Relaxed structures from a DFT study of an O vacancy near the interface of amorphous SiO2 on amorphous InGaZnO4 (model 2)

They can include metastable forms and reference structures, such as a clean host or a free molecule. Learned potentials proposed many of the starting structures, and made any amorphous part.

A periodic cell (Ga20In20O149Si35Zn20, charge +2), relaxed in r2SCAN:
244
Lattice="11 0 0 0 11 0 0 0 26.7144" pbc="T T T"
O 4.838 3.328 0.035
In 0.013 8.977 0.051
O 3.514 9.055 0.173
Zn 9.081 1.145 0.307
O 7.044 1.611 0.341
Zn 10.721 3.545 0.578
O 7.369 4.122 0.565
O 6.662 6.982 0.674
O 6.791 9.588 0.835
Zn 5.895 0.293 1.03
O 9.751 10.442 1.011
Ga 2.53 10.515 1.131
O 9.58 7.503 1.225
Zn 2.661 7.559 1.237
Zn 2.275 2.546 1.718
O 3.917 6.211 1.684
O 4.216 0.07 1.81
O 9.527 2.483 1.83
O 1.423 9.15 1.842
O 0.951 4.118 2.018
O 1.596 0.828 2.204
In 8.413 9.24 2.239
Zn 10.564 0.696 2.506
In 5.704 6.644 2.519
Zn 10.702 6.808 2.539
In 7.788 3.353 2.617
O 3.434 3.289 2.996
O 1.508 6.859 3.014
In 2.81 5.229 3.193
O 7.461 7.654 3.332
O 6.511 1.95 3.397
O 6.717 5.022 3.477
Ga 4.58 10.269 3.456
O 8.916 10.857 3.5
Ga 1.72 8.605 3.695
O 3.608 8.736 3.74
O 6.379 10.185 3.74
In 0.023 3.586 3.799
Zn 4.718 2.345 4.032
O 9.082 4.242 4.189
Zn 1.9 0.833 4.325
O 0.128 1.632 4.287
Ga 8.29 6.104 4.28
O 4.452 6.222 4.4
O 10.017 6.799 4.387
O 3.853 0.571 4.543
Ga 7.337 0.671 4.492
O 0.924 9.99 4.64
O 1.491 4.651 5.079
Zn 6.932 8.708 5.066
Zn 10.013 0.041 5.178
Ga 5.712 5.048 5.233
Ga 3.817 7.676 5.493
O 8.648 1.452 5.627
O 4.508 3.618 5.581
O 7.019 6.585 5.636
O 1.882 7.758 5.604
O 5.147 8.96 6.014
O 8.389 9.656 5.981
Ga 2.718 3.623 6.129
In 0.246 6.351 6.11
O 6.219 0.924 6.243
O 2.323 1.816 6.257
O 6.981 4.203 6.388
In 4.356 0.014 6.545
In 9.05 3.309 6.477
Ga 1.076 9.464 6.48
O 9.479 5.376 6.923
O 10.964 10.953 6.932
O 4.26 6.63 7.041
Zn 7.928 0.446 7.328
Zn 6.168 2.656 7.284
Ga 7.702 5.831 7.261
O 2.694 9.874 7.256
Ga 0.86 1.466 7.385
O 10.93 3.062 7.412
O 10.783 8.288 7.376
Ga 8.951 8.837 7.52
Zn 5.725 7.887 7.612
O 2.746 4.151 7.918
O 7.699 7.57 8.036
O 1.138 6.128 8.1
O 8.062 2.301 8.153
Ga 3.075 6.096 8.34
O 4.411 0.63 8.585
Zn 0.759 4.279 8.67
O 8.345 10.111 8.749
Zn 3.379 2.475 8.831
O 1.663 1.45 9.046
O 5.395 3.067 8.983
O 7.233 5.228 8.993
Ga 0.598 7.752 9.175
O 5.272 8.774 9.192
In 3.429 9.76 9.214
O 2.542 7.718 9.501
O 4.221 5.784 9.795
Ga 8.572 2.591 9.89
Ga 5.677 4.638 9.893
Ga 8.675 5.907 9.971
O 10.1 7.069 9.971
Zn 9.765 10.487 10.036
O 9.964 1.415 10.106
O 0.446 9.478 10.051
In 6.92 8.871 10.401
In 5.238 1.316 10.473
Ga 0.672 1.931 10.501
O 9.267 4.224 10.503
O 1.022 3.803 10.683
O 3.661 2.644 10.812
O 7.288 2.013 11.114
Ga 3.732 7.076 11.138
O 3.407 10.641 11.08
O 7.831 7.035 11.176
O 5.993 10.573 11.37
O 8.64 9.68 11.527
Ga 2.708 3.915 11.622
O 5.966 4.697 11.703
In 1.507 10.082 11.756
O 5.319 7.848 11.917
Zn 10.521 4.55 11.994
O 0.871 1.087 12.095
O 3 5.667 12.209
In 9.612 7.913 12.21
O 2.71 8.262 12.237
In 7.503 0.302 12.553
Zn 6.965 3.341 12.649
O 10.834 6.307 12.615
In 6.677 6.346 12.819
In 4.35 9.648 12.779
Zn 1.468 7.045 13.159
O 0.284 9.014 13.299
O 2.489 3.418 13.376
O 6.133 1.866 13.517
O 8.069 4.69 13.566
O 10.337 3.436 13.659
O 8.954 0.695 13.846
O 8.193 7.506 13.825
O 2.403 10.466 13.8
In 0.93 2.043 13.917
O 5.617 10.493 14.173
In 3.404 5.034 14.268
O 5.231 6.16 14.4
Si 1.103 9.823 14.493
Si 9.158 4.065 14.626
Si 5.58 1.003 14.783
O 0.135 0.049 14.985
O 2.123 6.492 15.058
Si 9.49 10.95 15.147
O 4.108 1.506 15.248
Si 8.15 8.064 15.347
O 8.954 9.451 15.3
O 8.307 2.987 15.476
O 3.993 8.208 15.569
O 1.621 2.481 15.739
Si 5.265 7.205 15.68
O 6.567 8.122 15.717
O 9.839 5.021 15.763
O 1.4 8.893 15.765
Si 2.494 7.748 16.05
O 6.564 1.14 16.072
O 3.862 3.972 16.148
Si 3.14 2.405 16.163
O 9.15 0.725 16.51
Si 7.963 1.816 16.529
O 8.801 7.21 16.531
O 5.074 6.215 16.946
Si 9.377 5.824 17.104
Si 4.642 4.734 17.424
O 2.549 7.517 17.63
O 3.147 1.969 17.699
O 5.913 3.876 17.836
O 8.243 5.021 17.928
O 7.953 2.373 18.037
O 10.538 6.189 18.169
O 0.732 0.794 18.422
Si 7.384 3.796 18.522
O 3.623 4.818 18.646
Si 1.995 1.787 18.813
Si 2.572 7.925 19.202
O 1.36 3.192 19.294
O 9.838 9.807 19.28
O 2.993 9.459 19.481
Si 10.847 0.066 19.585
Si 10.837 6.571 19.725
O 1.121 7.544 19.778
O 2.872 1.097 19.989
O 3.646 7.039 20.001
O 7.332 3.817 20.127
Si 3.776 5.446 20.143
O 9.942 1.161 20.393
O 9.671 7.452 20.449
O 0.094 5.172 20.526
Si 2.552 10.616 20.54
Si 9.268 9.013 20.621
O 0.954 10.503 20.642
Si 1.227 4.017 20.68
O 5.227 5.203 20.733
O 2.627 4.759 21.036
O 7.676 9.081 20.993
Si 6.495 4.457 21.352
Si 9.395 0.608 21.822
O 0.962 2.924 21.847
O 7.77 0.578 21.916
O 9.807 9.991 21.865
O 3.192 10.539 21.997
O 7.389 5.548 22.112
Si 7.223 10.059 22.235
O 5.945 3.306 22.341
O 5.637 9.918 22.372
O 10.046 1.506 22.997
Si 4.386 10.672 23.048
Si 0.449 2.288 23.224
O 8.837 7.447 23.339
O 4.9 1.153 23.442
O 9.605 5.021 23.39
Si 8.249 5.928 23.41
Si 5.365 2.671 23.681
O 7.837 9.78 23.731
O 1.409 1.27 24.074
O 4.021 3.418 24.262
O 0.405 3.483 24.311
O 0.918 6.019 24.303
Si 8.873 8.707 24.349
O 3.823 9.994 24.403
Si 10.742 4.922 24.501
O 6.518 2.833 24.838
O 7.461 5.676 24.775
O 3.183 7.397 24.813
O 10.307 9.175 24.86
Si 2.045 6.399 25.397
O 5.549 8.411 25.399
Si 3.957 8.72 25.368
Si 1.257 1.295 25.694
Si 3.519 3.588 25.782
O 8.134 8.198 25.759
O 2.747 4.999 25.946
O 10.162 4.963 26.058
O 10.838 1.832 26.293
O 2.444 2.392 26.31
O 1.552 10.823 26.289
Si 6.445 3.044 26.441
Si 6.691 8.347 26.496
In 8.368 5.989 26.573
O 1.283 7.17 26.609

A periodic cell (Ga20In20O149Si35Zn20), relaxed in r2SCAN:
244
Lattice="11 0 0 0 11 0 0 0 26.7144" pbc="T T T"
O 6.872 1.439 0.13
In 0.04 9.093 0.067
O 3.437 9.036 0.211
Zn 8.877 0.975 0.289
Zn 10.489 3.305 0.508
O 7.225 3.97 0.515
Zn 5.649 0.212 0.819
O 6.627 6.946 0.776
O 6.65 9.562 0.838
O 9.561 10.291 1.013
Ga 2.422 10.492 1.22
Zn 0.352 5.967 1.398
O 9.498 6.585 1.523
Zn 2.823 7.663 1.563
O 9.283 2.344 1.711
Zn 2.174 2.571 1.684
O 3.93 6.093 1.661
O 4.099 0.105 1.809
O 0.785 4.048 1.812
O 1.272 9.105 1.882
O 1.44 0.848 2.127
In 8.138 9.529 2.428
Zn 10.452 0.892 2.559
In 5.611 6.793 2.646
In 7.73 3.522 2.651
O 1.46 6.69 2.87
O 3.204 3.195 3.134
In 2.931 5.231 3.292
O 4.025 8.49 3.302
O 6.501 2.05 3.429
O 6.464 5.012 3.428
Ga 9.065 6.54 3.374
O 7.562 7.723 3.418
Ga 4.626 10.205 3.424
O 8.93 0.059 3.57
O 9.23 4.692 3.689
Ga 0.891 8.326 3.712
O 6.455 10.267 3.723
In 0.121 3.797 3.872
Zn 4.695 2.382 4.014
Zn 1.877 0.835 4.211
O 0.18 1.802 4.29
O 10.334 7.425 4.412
O 3.809 0.517 4.456
Ga 7.322 0.813 4.542
O 4.402 6.2 4.49
O 0.804 10.053 4.592
Zn 10.079 0.179 5.203
O 1.602 4.749 5.182
Ga 5.826 5.108 5.202
Zn 6.921 8.692 5.17
Ga 3.733 7.757 5.325
O 1.849 7.884 5.405
O 4.612 3.63 5.649
O 8.675 1.512 5.687
O 5.001 9.086 5.837
O 6.615 6.786 6.069
O 8.336 9.677 6.091
O 6.21 0.983 6.226
Ga 2.816 3.672 6.197
In 0.316 6.42 6.163
O 7.147 4.239 6.28
O 2.452 1.841 6.353
Ga 1.118 9.555 6.429
In 4.291 0.133 6.5
In 9.146 3.299 6.594
O 9.567 5.373 6.763
O 0.002 0.033 6.954
O 3.911 6.831 7.004
Zn 6.165 2.784 7.191
Ga 7.798 5.877 7.18
Zn 7.879 0.456 7.348
O 2.692 9.951 7.275
Zn 5.544 7.794 7.426
O 10.939 8.383 7.429
Ga 0.963 1.488 7.453
O 10.984 3.05 7.574
Ga 9.105 8.899 7.551
O 2.75 4.188 7.994
O 8.052 2.322 8.191
O 1.112 6.186 8.213
O 8.34 7.393 8.263
Ga 3.027 6.118 8.388
O 4.481 0.653 8.582
Zn 0.735 4.349 8.767
O 8.389 10.138 8.787
Zn 3.409 2.503 8.866
O 5.415 3.131 8.94
O 7.247 5.279 8.928
O 5.463 8.796 8.984
O 1.731 1.435 9.13
Ga 0.669 7.865 9.244
In 3.58 9.755 9.17
O 2.602 7.799 9.589
Ga 5.729 4.715 9.839
O 4.257 5.848 9.779
Ga 8.753 6.157 9.776
Ga 8.628 2.739 9.878
O 0.486 9.6 10.059
Zn 9.811 10.587 10.062
O 9.972 1.515 10.192
O 10.35 7.083 10.246
O 9.373 4.404 10.338
In 7.036 8.96 10.295
In 5.368 1.393 10.393
Ga 0.704 1.964 10.535
O 3.75 2.646 10.847
O 1.072 3.824 10.762
O 7.358 2.126 11.124
Ga 3.732 7.105 11.148
O 7.887 7.129 11.123
O 3.484 10.59 11.063
O 6.084 10.632 11.305
O 8.718 9.743 11.549
Ga 2.776 3.904 11.644
O 5.981 4.758 11.676
In 1.581 10.107 11.75
Zn 10.53 4.684 11.919
O 5.337 7.896 11.856
O 0.929 1.105 12.12
O 3.027 5.672 12.208
In 9.675 7.941 12.216
O 2.738 8.259 12.322
In 7.598 0.372 12.492
Zn 6.944 3.404 12.651
In 6.714 6.42 12.737
In 4.418 9.673 12.745
O 10.796 6.299 12.865
Zn 1.472 7.052 13.172
O 0.318 9.066 13.303
O 2.574 3.421 13.414
O 6.186 1.883 13.518
O 10.341 3.466 13.617
O 8.07 4.738 13.573
O 8.184 7.574 13.811
O 2.458 10.499 13.813
O 8.985 0.714 13.876
In 0.944 2.103 13.904
In 3.467 5.074 14.248
O 5.656 10.498 14.168
O 5.283 6.216 14.381
Si 1.153 9.855 14.488
Si 9.177 4.089 14.592
Si 5.625 1.007 14.766
O 0.179 0.064 15.014
O 2.181 6.489 15.09
Si 9.538 10.964 15.16
O 4.155 1.507 15.251
Si 8.179 8.088 15.342
O 8.994 9.469 15.346
O 8.323 3.006 15.451
O 4.038 8.227 15.624
O 1.64 2.47 15.745
Si 5.309 7.222 15.685
O 9.862 4.995 15.777
O 6.609 8.139 15.774
O 1.448 8.909 15.759
O 6.601 1.143 16.068
Si 3.165 2.398 16.145
O 3.886 3.965 16.145
Si 2.531 7.758 16.054
O 9.193 0.753 16.521
Si 7.998 1.835 16.503
O 8.849 7.209 16.506
O 5.112 6.201 16.934
Si 9.384 5.816 17.091
Si 4.652 4.732 17.412
O 2.549 7.511 17.64
O 3.16 1.935 17.684
O 5.904 3.865 17.868
O 8.222 5.049 17.922
O 7.979 2.399 18.016
O 10.531 6.158 18.184
O 0.738 0.748 18.432
Si 7.389 3.804 18.517
O 3.614 4.833 18.623
Si 2.009 1.746 18.795
Si 2.557 7.907 19.205
O 1.373 3.156 19.269
O 9.855 9.742 19.3
O 2.972 9.442 19.485
Si 10.841 0.026 19.59
Si 10.839 6.531 19.735
O 1.107 7.525 19.786
O 2.879 1.067 19.988
O 3.62 7.024 20.026
O 7.347 3.808 20.128
Si 3.778 5.431 20.126
O 9.896 1.106 20.37
O 0.122 5.131 20.526
O 9.675 7.398 20.483
Si 9.274 8.961 20.647
Si 2.547 10.592 20.553
Si 1.248 3.966 20.664
O 5.246 5.216 20.686
O 0.948 10.503 20.67
O 2.654 4.702 21.021
O 7.683 9.017 21.026
Si 6.466 4.418 21.342
Si 9.367 0.567 21.813
O 0.975 2.851 21.807
O 7.745 0.508 21.938
O 9.805 9.959 21.875
O 3.195 10.469 22.002
O 7.34 5.465 22.177
O 5.822 3.248 22.252
Si 7.225 9.983 22.281
O 5.637 9.832 22.409
O 10.01 1.504 22.955
Si 4.378 10.591 23.071
Si 0.439 2.235 23.191
O 4.872 1.087 23.418
O 9.579 4.957 23.395
O 8.783 7.38 23.39
Si 8.217 5.853 23.468
Si 5.27 2.631 23.62
O 7.841 9.714 23.774
O 1.354 1.169 24.028
O 3.895 3.333 24.188
O 0.434 3.44 24.257
O 0.876 5.99 24.34
Si 8.839 8.617 24.431
O 3.825 9.925 24.432
Si 10.727 4.856 24.502
O 6.419 2.862 24.75
O 7.433 5.613 24.829
O 3.106 7.37 24.867
O 10.3 9.067 24.881
Si 3.921 8.662 25.434
Si 2.006 6.339 25.45
O 5.505 8.305 25.459
Si 1.157 1.197 25.651
Si 3.407 3.483 25.722
O 2.694 4.917 25.922
O 8.12 8.141 25.85
O 10.142 4.85 26.038
O 10.688 1.653 26.165
O 2.315 2.315 26.245
O 1.5 10.743 26.282
Si 6.324 2.924 26.371
Si 6.657 8.269 26.567
O 4.71 3.167 26.676
In 8.251 5.786 26.688
O 1.241 7.061 26.702

A periodic cell (Ga20In20O149Si35Zn20), relaxed in r2SCAN:
244
Lattice="11 0 0 0 11 0 0 0 26.7144" pbc="T T T"
O 4.805 3.13 -0.003
O 1.371 6.986 0.04
In 8.398 5.89 0.118
In 0.022 9 0.084
O 7.007 1.457 0.204
O 3.479 9.054 0.184
Zn 8.956 1.022 0.272
Zn 10.552 3.363 0.545
O 7.286 4.002 0.571
O 6.702 7.016 0.736
O 6.85 9.604 0.97
O 9.754 10.432 1.032
O 9.762 7.512 1.187
Ga 2.528 10.522 1.16
Zn 2.809 7.618 1.377
Zn 6.046 0.366 1.473
Zn 0.21 6.174 1.563
Zn 2.223 2.596 1.662
O 4.013 6.189 1.715
O 9.421 2.35 1.792
O 1.394 9.142 1.826
O 4.213 -0.001 1.863
O 0.818 4.161 1.87
O 1.563 0.864 2.135
In 8.526 9.123 2.278
Zn 10.514 0.706 2.487
In 5.821 6.53 2.581
In 7.811 3.405 2.678
O 1.494 6.749 2.926
O 3.303 3.275 3.037
O 6.501 1.78 3.189
In 2.943 5.282 3.303
O 7.566 7.528 3.423
O 6.435 4.764 3.522
Ga 9.018 6.123 3.476
Ga 4.494 10.165 3.519
O 8.897 10.757 3.535
Ga 1.472 8.483 3.678
O 3.42 8.695 3.694
In 0.142 3.632 3.797
O 6.317 10.082 3.765
Zn 4.745 2.37 3.954
O 0.142 1.654 4.234
Zn 1.89 0.81 4.258
O 9.198 4.164 4.295
O 3.825 0.588 4.501
Ga 7.293 0.572 4.452
O 4.464 6.287 4.454
O 10.128 7.024 4.588
O 0.855 9.999 4.612
Zn 10.045 0.08 5.144
O 1.556 4.65 5.096
Zn 6.909 8.571 5.11
Ga 5.748 5.085 5.275
Ga 3.686 7.725 5.467
O 8.593 1.381 5.561
O 4.547 3.6 5.56
O 1.771 7.783 5.566
O 4.996 9.017 5.947
Ga 2.761 3.589 6.138
O 6.608 6.718 6.113
O 8.26 9.596 6.103
O 6.164 0.947 6.196
In 0.233 6.353 6.177
O 2.336 1.781 6.282
In 9.044 3.26 6.355
O 7.053 4.203 6.362
In 4.278 0.071 6.516
Ga 1.057 9.485 6.465
O 10.938 10.978 6.923
O 9.538 5.282 7.128
O 3.925 6.699 7.052
Zn 6.152 2.682 7.244
Zn 7.857 0.395 7.271
Ga 7.729 5.795 7.278
O 2.65 9.904 7.275
Ga 0.867 1.474 7.417
O 10.877 3.016 7.396
Zn 5.54 7.735 7.481
O 10.858 8.338 7.481
Ga 9.034 8.846 7.566
O 2.803 4.103 7.891
O 8.047 2.262 8.092
O 1.045 6.085 8.211
O 8.196 7.396 8.323
Ga 2.946 5.938 8.37
O 4.411 0.619 8.58
Zn 10.959 4.494 8.662
O 8.355 10.126 8.782
Zn 3.324 2.492 8.86
O 5.401 3.06 8.979
O 7.165 5.248 9.029
O 5.402 8.739 9.04
O 1.646 1.429 9.089
Ga 0.64 7.821 9.246
In 3.522 9.71 9.171
O 2.55 7.753 9.569
Ga 8.582 2.693 9.783
O 4.138 5.743 9.818
Ga 8.682 6.174 9.791
Ga 5.637 4.647 9.896
Zn 9.811 10.575 10.017
O 9.464 4.38 10.14
O 0.471 9.57 10.061
O 9.943 1.509 10.159
O 10.301 7.058 10.237
In 7.016 8.956 10.286
In 5.27 1.347 10.414
Ga 0.674 1.995 10.519
O 3.683 2.647 10.833
O 1.029 3.811 10.839
O 7.34 2.152 11.081
Ga 3.676 7.087 11.131
O 3.478 10.595 11.055
O 7.857 7.127 11.159
O 6.081 10.628 11.308
O 8.712 9.741 11.523
Ga 2.732 3.918 11.652
O 5.909 4.744 11.728
In 1.557 10.12 11.746
Zn 10.565 4.685 11.899
O 5.285 7.868 11.86
O 0.894 1.106 12.1
O 2.965 5.69 12.238
In 9.647 7.948 12.231
O 2.698 8.273 12.294
In 7.626 0.404 12.432
Zn 6.926 3.396 12.652
In 6.676 6.419 12.757
In 4.391 9.653 12.751
O 10.765 6.306 12.85
Zn 1.447 7.058 13.178
O 0.294 9.065 13.31
O 2.606 3.414 13.425
O 6.189 1.846 13.478
O 8.076 4.742 13.526
O 10.341 3.475 13.607
O 8.981 0.736 13.848
O 8.157 7.584 13.822
O 2.433 10.506 13.801
In 0.952 2.112 13.886
O 5.6 10.486 14.187
In 3.458 5.089 14.257
O 5.277 6.222 14.407
Si 1.132 9.863 14.487
Si 9.174 4.11 14.572
Si 5.615 1.003 14.749
O 0.164 0.079 15.003
O 2.163 6.51 15.086
Si 9.521 10.994 15.143
O 4.16 1.554 15.224
Si 8.165 8.114 15.349
O 8.963 9.504 15.332
O 8.3 3.044 15.435
O 4.026 8.243 15.607
O 1.641 2.488 15.733
Si 5.299 7.242 15.701
O 9.854 5.027 15.751
O 6.6 8.155 15.795
O 1.438 8.928 15.763
O 6.597 1.165 16.046
Si 3.169 2.432 16.129
Si 2.522 7.776 16.053
O 3.882 4.004 16.156
O 9.186 0.797 16.496
Si 7.985 1.872 16.494
O 8.864 7.245 16.503
O 5.095 6.236 16.958
Si 9.402 5.847 17.079
Si 4.657 4.757 17.429
O 2.565 7.523 17.635
O 3.183 1.978 17.667
O 5.928 3.906 17.861
O 8.25 5.078 17.92
O 7.976 2.432 18.009
O 10.565 6.187 18.157
O 0.776 0.788 18.408
Si 7.407 3.844 18.525
O 3.653 4.835 18.667
Si 2.041 1.785 18.786
Si 2.597 7.922 19.203
O 1.407 3.186 19.284
O 9.9 9.785 19.263
O 3.015 9.458 19.467
Si 10.888 0.063 19.57
Si 10.868 6.557 19.714
O 1.15 7.533 19.785
O 2.927 1.096 19.957
O 3.672 7.046 20.018
O 7.368 3.875 20.137
Si 3.811 5.453 20.166
O 9.955 1.154 20.349
O 9.707 7.438 20.445
O 0.128 5.155 20.507
Si 2.597 10.623 20.525
Si 9.313 9.003 20.608
O 0.998 10.532 20.641
Si 1.263 4.003 20.674
O 5.258 5.225 20.778
O 2.656 4.754 21.044
O 7.723 9.06 20.979
Si 6.506 4.432 21.397
Si 9.401 0.609 21.782
O 0.989 2.901 21.829
O 9.848 10.003 21.831
O 7.776 0.554 21.86
O 3.262 10.529 21.964
Si 7.27 10.029 22.234
O 5.904 3.216 22.278
O 7.366 5.447 22.284
O 5.687 9.83 22.38
O 10.028 1.534 22.945
Si 4.432 10.59 23.052
Si 0.45 2.273 23.207
O 9.66 5.065 23.442
O 8.764 7.452 23.373
O 4.97 1.057 23.457
Si 8.267 5.911 23.543
Si 5.373 2.599 23.656
O 7.924 9.819 23.716
O 1.374 1.21 24.036
O 3.995 3.299 24.216
O 0.43 3.464 24.289
O 0.997 5.984 24.378
Si 8.885 8.702 24.4
O 3.81 9.884 24.357
Si 10.794 4.909 24.55
O 6.519 2.848 24.79
O 3.247 7.323 24.917
O 10.364 9.1 24.851
O 7.579 5.679 24.954
Si 3.988 8.69 25.419
Si 2.133 6.298 25.488
O 5.585 8.461 25.493
Si 1.2 1.212 25.662
Si 3.514 3.447 25.749
O 8.149 8.301 25.812
O 2.826 4.887 25.959
O 10.238 4.924 26.107
O 10.752 1.719 26.197
O 2.378 2.32 26.265
O 1.543 10.763 26.273
Si 6.428 2.917 26.416
Si 6.737 8.404 26.594

A periodic cell (Ga20In20O149Si35Zn20, charge +1, net moment 1 μB), relaxed in r2SCAN:
244
Lattice="11 0 0 0 11 0 0 0 26.7144" pbc="T T T"
In 0.063 9.101 0.066
O 6.891 1.438 0.162
O 3.443 9.031 0.226
Zn 8.892 0.968 0.303
Zn 10.494 3.301 0.508
O 7.243 3.966 0.534
Zn 5.653 0.205 0.815
O 6.639 6.946 0.793
O 6.664 9.56 0.85
O 9.577 10.282 1.037
Ga 2.435 10.482 1.24
Zn 0.353 5.957 1.383
O 9.495 6.547 1.544
Zn 2.826 7.643 1.546
O 9.304 2.341 1.733
Zn 2.195 2.553 1.677
O 3.946 6.082 1.662
O 4.113 0.1 1.821
O 0.801 4.041 1.813
O 1.275 9.094 1.894
O 1.458 0.837 2.157
In 8.137 9.532 2.437
Zn 10.47 0.87 2.568
In 7.744 3.511 2.656
In 5.622 6.788 2.65
O 1.466 6.673 2.862
O 3.192 3.183 3.151
In 2.94 5.223 3.282
O 4.042 8.478 3.308
O 6.512 5.026 3.439
Ga 9.07 6.518 3.389
O 7.586 7.724 3.428
Ga 4.638 10.196 3.431
O 6.508 2.057 3.451
O 8.937 0.055 3.577
O 9.259 4.669 3.708
Ga 0.908 8.31 3.715
O 6.466 10.263 3.734
In 0.14 3.777 3.846
Zn 4.692 2.367 4.026
Zn 1.885 0.846 4.251
O 0.173 1.803 4.3
O 10.35 7.402 4.414
O 3.826 0.504 4.47
O 4.412 6.184 4.481
Ga 7.328 0.811 4.555
O 0.811 10.04 4.596
Zn 10.073 0.156 5.214
O 1.578 4.739 5.167
Ga 5.832 5.096 5.205
Zn 6.934 8.683 5.184
Ga 3.745 7.742 5.324
O 1.86 7.864 5.4
O 4.602 3.63 5.64
O 8.683 1.508 5.694
O 5.015 9.068 5.839
O 6.618 6.771 6.066
O 8.357 9.669 6.089
O 6.223 0.972 6.235
Ga 2.805 3.666 6.188
In 0.322 6.424 6.173
O 2.423 1.838 6.308
O 7.147 4.22 6.282
Ga 1.127 9.553 6.433
In 4.316 0.103 6.51
In 9.138 3.286 6.616
O 9.569 5.358 6.7
O 0.009 0.027 6.953
O 3.916 6.807 6.994
Zn 6.172 2.769 7.206
Ga 7.81 5.866 7.171
O 2.706 9.936 7.271
Zn 7.888 0.444 7.368
Ga 0.959 1.492 7.446
Zn 5.545 7.767 7.435
O 10.951 8.375 7.419
O 10.991 3.061 7.551
Ga 9.116 8.891 7.558
O 2.748 4.18 7.98
O 8.051 2.308 8.203
O 1.107 6.17 8.205
O 8.373 7.364 8.239
Ga 3.026 6.111 8.386
O 4.483 0.648 8.579
Zn 0.73 4.338 8.786
O 8.394 10.12 8.79
Zn 3.414 2.507 8.871
O 5.415 3.128 8.94
O 7.258 5.27 8.916
O 5.472 8.794 8.974
O 1.737 1.444 9.112
Ga 0.674 7.861 9.249
In 3.584 9.747 9.176
O 2.602 7.785 9.574
Ga 5.74 4.713 9.837
O 4.266 5.845 9.769
Ga 8.759 6.149 9.777
Ga 8.634 2.723 9.895
O 0.488 9.599 10.05
Zn 9.8 10.576 10.087
O 9.989 1.504 10.168
O 10.351 7.082 10.241
O 9.394 4.393 10.317
In 7.016 8.945 10.324
In 5.371 1.392 10.401
Ga 0.718 1.949 10.535
O 3.749 2.635 10.845
O 1.081 3.812 10.757
O 7.362 2.112 11.13
O 7.886 7.115 11.117
O 3.478 10.577 11.063
Ga 3.74 7.088 11.153
O 6.074 10.63 11.299
O 8.704 9.73 11.557
Ga 2.781 3.891 11.654
O 5.997 4.75 11.665
O 5.345 7.896 11.848
In 1.576 10.092 11.751
Zn 10.531 4.668 11.925
O 0.936 1.095 12.119
O 3.044 5.656 12.21
In 9.674 7.93 12.225
O 2.739 8.241 12.31
In 7.565 0.348 12.527
Zn 6.952 3.397 12.658
In 6.719 6.407 12.745
In 4.402 9.661 12.76
O 10.803 6.29 12.852
Zn 1.477 7.04 13.184
O 0.322 9.053 13.297
O 2.569 3.41 13.416
O 6.168 1.89 13.518
O 10.345 3.461 13.613
O 8.081 4.734 13.561
O 8.187 7.565 13.807
O 2.464 10.476 13.808
O 8.993 0.711 13.861
In 0.938 2.092 13.91
O 5.678 10.504 14.146
In 3.465 5.055 14.264
O 5.281 6.204 14.373
Si 1.155 9.842 14.487
Si 9.181 4.086 14.592
Si 5.622 1.008 14.771
O 0.182 0.056 15
O 2.182 6.482 15.089
Si 9.539 10.962 15.151
O 4.148 1.483 15.261
Si 8.181 8.082 15.341
O 8.988 9.468 15.329
O 8.321 3.002 15.44
O 4.04 8.219 15.61
O 1.64 2.457 15.748
Si 5.309 7.21 15.68
O 9.863 4.992 15.776
O 6.61 8.125 15.765
O 1.447 8.897 15.757
O 6.606 1.141 16.064
O 3.886 3.947 16.15
Si 2.536 7.752 16.057
Si 3.162 2.381 16.157
O 9.198 0.754 16.509
Si 8.003 1.835 16.502
O 8.862 7.211 16.502
O 5.106 6.187 16.925
Si 9.386 5.814 17.094
Si 4.652 4.72 17.418
O 2.561 7.511 17.641
O 3.156 1.925 17.696
O 5.905 3.855 17.872
O 8.214 5.05 17.913
O 7.988 2.4 18.012
O 10.528 6.149 18.192
O 0.739 0.741 18.449
Si 7.392 3.802 18.517
O 3.616 4.826 18.629
Si 2.01 1.738 18.813
Si 2.563 7.902 19.21
O 1.375 3.147 19.288
O 9.855 9.739 19.319
O 2.976 9.437 19.495
Si 10.845 0.019 19.609
Si 10.842 6.527 19.741
O 1.11 7.52 19.783
O 2.883 1.06 20.005
O 3.625 7.018 20.03
O 7.354 3.807 20.129
Si 3.782 5.426 20.133
O 9.903 1.1 20.395
O 0.127 5.129 20.537
O 9.681 7.392 20.496
Si 2.551 10.584 20.566
Si 1.253 3.966 20.677
O 5.25 5.207 20.695
Si 9.279 8.954 20.663
O 0.952 10.494 20.688
O 2.66 4.698 21.032
O 7.688 9.008 21.049
Si 6.476 4.416 21.345
Si 9.375 0.557 21.835
O 0.979 2.86 21.833
O 9.809 9.947 21.898
O 7.754 0.501 21.968
O 3.2 10.46 22.017
O 7.353 5.463 22.18
O 5.842 3.249 22.27
Si 7.232 9.975 22.3
O 5.644 9.826 22.434
O 10.023 1.489 22.982
Si 4.384 10.591 23.082
Si 0.447 2.229 23.207
O 4.875 1.088 23.432
O 9.582 4.938 23.417
O 8.806 7.364 23.413
Si 8.224 5.843 23.474
Si 5.284 2.628 23.631
O 7.844 9.699 23.798
O 1.369 1.167 24.049
O 3.913 3.335 24.209
O 0.436 3.424 24.292
O 0.885 5.98 24.35
Si 8.85 8.607 24.443
Si 10.735 4.846 24.515
O 3.833 9.931 24.453
O 6.43 2.849 24.771
O 7.432 5.604 24.834
O 3.117 7.368 24.882
O 10.309 9.068 24.9
Si 3.93 8.663 25.443
Si 2.017 6.334 25.454
O 5.514 8.305 25.478
Si 1.17 1.196 25.667
Si 3.423 3.485 25.738
O 2.703 4.916 25.943
O 8.137 8.127 25.871
O 10.157 4.856 26.06
O 10.7 1.638 26.197
O 2.327 2.314 26.271
O 1.513 10.743 26.306
Si 6.337 2.92 26.388
Si 6.67 8.265 26.577
O 4.724 3.165 26.701
In 8.255 5.786 26.683
O 1.249 7.062 26.707
